Relaxed crystal structures

NaBa4Al2B8O18Br3 (P42nm), relaxed in r2SCAN0:
{"group": "P4_2nm", "cell": {"a": 12.172, "c": 6.849}, "sites": [["Na", "2a", 0, 0, 0.0118], ["Ba", "8d", 0.0214, 0.2734, 0.3515], ["Al", "4c", 0.2059, 0.2059, 0.8443], ["B", "4c", 0.2728, 0.2728, 0.2161], ["B", "4c", 0.3196, 0.3196, 0.5481], ["B", "8d", 0.0306, 0.7701, 0.8141], ["O", "4c", 0.2043, 0.2043, 0.0997], ["O", "4c", 0.2518, 0.2518, 0.423], ["O", "4c", 0.3006, 0.3006, 0.7503], ["O", "8d", 0.06, 0.8023, -0.0003], ["O", "8d", 0.075, 0.2378, 0.7577], ["O", "8d", 0.1097, 0.7498, 0.6772], ["Br", "2a", 0, 0, 0.4305], ["Br", "4b", 0, 0.5, 0.0849]]}

Al4B6O15 (R3), relaxed in r2SCAN0:
{"group": "R3", "cell": {"a": 11.372, "c": 6.444}, "sites": [["Al", "3a", 0, 0, 0], ["Al", "9b", 0.0242, 0.7673, 0.0576], ["B", "9b", 0.1849, 0.0421, 0.3134], ["B", "9b", 0.1965, 0.1356, 0.6578], ["O", "9b", 0.0578, 0.155, 0.1804], ["O", "9b", 0.0701, 0.6841, 0.259], ["O", "9b", 0.1548, 0.1176, 0.8593], ["O", "9b", 0.162, 0.0276, 0.5252], ["O", "9b", 0.1747, 0.7978, 0.9]]}

Na5AlO4 (Pbca), relaxed in r2SCAN0:
{"group": "Pbca", "cell": {"a": 5.832, "b": 17.682, "c": 10.007}, "sites": [["Na", "8c", 0.0799, 0.1378, 0.1995], ["Na", "8c", 0.0867, 0.5016, 0.1619], ["Na", "8c", 0.0863, 0.0645, 0.9401], ["Na", "8c", 0.1081, 0.7499, 0.0846], ["Na", "8c", 0.11, 0.6726, 0.828], ["Al", "8c", 0.1764, 0.1243, 0.4608], ["O", "8c", 0.1241, 0.6197, 0.0478], ["O", "8c", 0.1983, 0.5484, 0.3737], ["O", "8c", 0.2387, 0.6261, 0.6308], ["O", "8c", 0.2357, 0.7087, 0.378]]}

Na2O2 (P-62m), relaxed in r2SCAN0:
{"group": "P-62m", "cell": {"a": 6.106, "c": 4.407}, "sites": [["Na", "3f", 0.2983, 0, 0], ["Na", "3g", 0.6325, 0, 0.5], ["O", "2e", 0, 0, 0.3317], ["O", "4h", "1/3", "2/3", 0.1702]]}

Na2O (Fm-3m), relaxed in r2SCAN0:
{"group": "Fm-3m", "cell": {"a": 5.456}, "sites": [["Na", "8c", 0.25, 0.25, 0.25], ["O", "4a", 0, 0, 0]]}

BaAl2O(BO3)2 (R32), relaxed in r2SCAN0:
{"group": "R32", "cell": {"a": 4.997, "c": 24.43}, "sites": [["Ba", "3a", 0, 0, 0], ["Al", "6c", 0, 0, 0.4316], ["B", "6c", 0, 0, 0.2631], ["O", "3b", 0, 0, 0.5], ["O", "18f", 0.0269, 0.5737, 0.9326]]}
